Relaxed structures from a DFT study of these cases:
- the etch step (*Si)2(*SiH)SiH + H(g) → (*Si)(*SiH)SiH2 + *Si• (H• breaking the Si-Si back bond) on Si(100)-(2×1), with one H on each dimer atom
- the etch step H(g) → H (on its neighbour Si), with the surface's Si-Si parted (the first reaction of H• near the Si-Si back bond of (*Si)2(*SiH)SiH) on Si(100)-(2×1), with one H on each dimer atom

They can include metastable forms and reference structures, such as a clean host or a free molecule. Learned potentials proposed many of the starting structures, and made any amorphous part.

A slab (H25Si56, net moment 1 μB), relaxed in r2SCAN+rVV10 with the first 32 atoms held:
81
Lattice="10.8715 0 0 0 10.8715 0 0 0 25" pbc="T T F"
H 0.806 0.806 6.006
H 6.239 0.804 6
H 1.912 1.912 6.006
H 7.35 1.914 6
H 3.524 3.524 6.006
H 8.957 3.522 6
H 4.63 4.63 6.006
H 10.068 4.632 6
H 0.804 6.239 6
H 6.242 6.242 6.006
H 7.348 7.348 6.006
H 1.914 7.35 6
H 3.522 8.957 6
H 8.959 8.959 6.006
H 4.632 10.068 6
H 10.066 10.066 6.006
Si 0 0 6.928
Si 5.436 0 6.928
Si 2.718 2.718 6.928
Si 8.154 2.718 6.928
Si 0 5.436 6.928
Si 5.436 5.436 6.928
Si 2.718 8.154 6.928
Si 8.154 8.154 6.928
Si 4.077 1.359 8.287
Si 9.513 1.359 8.287
Si 1.359 4.077 8.287
Si 6.795 4.077 8.287
Si 4.077 6.795 8.287
Si 9.513 6.795 8.287
Si 1.359 9.513 8.287
Si 6.795 9.513 8.287
Si 8.128 0.024 9.643
Si 5.456 2.693 9.64
Si 2.692 5.459 9.643
Si 0.021 8.126 9.641
Si 5.415 8.17 9.642
Si 2.733 10.866 9.638
Si 10.851 2.743 9.651
Si 8.19 5.407 9.652
Si 1.361 1.371 10.937
Si 4.064 4.064 10.912
Si 6.792 6.78 10.92
Si 9.506 9.504 10.91
Si 6.792 1.362 11.081
Si 9.535 4.08 11.111
Si 1.355 6.793 11.084
Si 4.078 9.528 11.051
Si 5.415 5.412 12.229
Si 8.153 8.14 12.232
Si 10.857 10.868 12.221
Si 2.73 2.723 12.268
Si 2.699 8.194 12.442
Si 8.142 2.726 12.486
Si 0.034 5.44 12.534
Si 5.437 10.856 12.47
Si 4.198 6.826 13.605
Si 9.563 1.267 13.705
Si 4.008 1.397 13.726
Si 6.694 4.152 13.736
Si 9.428 6.866 13.739
Si 6.872 9.43 13.717
Si 1.263 9.59 13.717
Si 1.474 3.992 13.798
Si 2.193 0.495 14.94
Si 0.469 2.18 14.92
Si 7.624 5.945 14.949
Si 5.929 7.653 14.938
Si 10.353 8.662 14.948
Si 8.65 10.362 14.941
Si 5.019 3.09 15.004
Si 3.077 4.372 15.53
H 3.289 5.736 16.086
H 2.563 0.113 16.335
H 0.082 2.543 16.315
H 5.569 2.557 16.287
H 7.99 5.57 16.347
H 5.516 8.035 16.321
H 10.741 8.292 16.342
H 8.268 10.75 16.331
H 2.512 3.582 16.673

A slab (H25Si56), relaxed in r2SCAN+rVV10 with the first 32 atoms held:
81
Lattice="10.8715 0 0 0 10.8715 0 0 0 25" pbc="T T F"
H 0.806 0.806 6.005
H 6.239 0.804 6
H 1.912 1.912 6.005
H 7.35 1.914 6
H 3.524 3.524 6.005
H 8.957 3.522 6
H 4.63 4.63 6.005
H 10.068 4.632 6
H 0.804 6.239 6
H 6.242 6.242 6.005
H 7.348 7.348 6.005
H 1.914 7.35 6
H 3.522 8.957 6
H 8.959 8.959 6.005
H 4.632 10.068 6
H 10.066 10.066 6.005
Si 0 0 6.928
Si 5.436 0 6.928
Si 2.718 2.718 6.928
Si 8.154 2.718 6.928
Si 0 5.436 6.928
Si 5.436 5.436 6.928
Si 2.718 8.154 6.928
Si 8.154 8.154 6.928
Si 4.077 1.359 8.287
Si 9.513 1.359 8.287
Si 1.359 4.077 8.287
Si 6.795 4.077 8.287
Si 4.077 6.795 8.287
Si 9.513 6.795 8.287
Si 1.359 9.513 8.287
Si 6.795 9.513 8.287
Si 8.129 0.023 9.643
Si 5.454 2.698 9.647
Si 10.86 2.738 9.637
Si 8.168 5.418 9.627
Si 2.698 5.457 9.643
Si 0.025 8.128 9.642
Si 5.412 8.178 9.648
Si 2.744 10.848 9.647
Si 1.376 1.372 10.926
Si 4.084 4.092 10.929
Si 6.806 6.803 10.916
Si 9.52 9.514 10.911
Si 9.504 4.074 11.043
Si 6.785 1.357 11.082
Si 1.364 6.789 11.084
Si 4.08 9.514 11.095
Si 5.468 5.43 12.225
Si 8.157 8.169 12.225
Si 0.016 10.867 12.217
Si 2.735 2.731 12.25
Si 10.815 5.454 12.44
Si 5.426 0.015 12.501
Si 8.172 2.711 12.454
Si 2.716 8.145 12.495
Si 1.193 3.843 13.61
Si 9.566 1.24 13.692
Si 6.77 4.152 13.701
Si 4.237 6.758 13.706
Si 9.434 6.892 13.722
Si 6.881 9.451 13.722
Si 1.284 9.591 13.724
Si 3.993 1.457 13.768
H 2.186 4.637 14.685
Si 7.664 5.943 14.935
Si 5.993 7.661 14.938
Si 10.371 8.667 14.939
Si 8.658 10.353 14.932
Si 2.195 0.502 14.953
Si 0.429 2.127 14.96
Si 5.073 3.182 14.977
Si 3.694 5.087 15.198
H 2.561 0.122 16.35
H 0.046 2.596 16.324
H 5.527 2.732 16.326
H 8.05 5.555 16.324
H 5.576 8.038 16.321
H 10.756 8.279 16.329
H 8.289 10.765 16.318
H 3.358 5.483 16.595
